Relaxed crystal structures

DyRhSb (Pnma), relaxed in r2SCAN:
{"group": "Pnma", "cell": {"a": 7.148, "b": 4.531, "c": 7.8}, "sites": [["Dy", "4c", 0.0098, 0.25, 0.2023], ["Rh", "4c", 0.3052, 0.25, 0.9178], ["Sb", "4c", 0.1948, 0.25, 0.5916]]}

TmNiSb (F-43m), relaxed in r2SCAN:
{"group": "F-43m", "cell": {"a": 6.247}, "sites": [["Tm", "4a", 0, 0, 0], ["Ni", "4c", 0.25, 0.25, 0.25], ["Sb", "4b", 0.5, 0.5, 0.5]]}

ErPdSb (F-43m), relaxed in r2SCAN:
{"group": "F-43m", "cell": {"a": 6.518}, "sites": [["Er", "4a", 0, 0, 0], ["Pd", "4c", 0.25, 0.25, 0.25], ["Sb", "4b", 0.5, 0.5, 0.5]]}
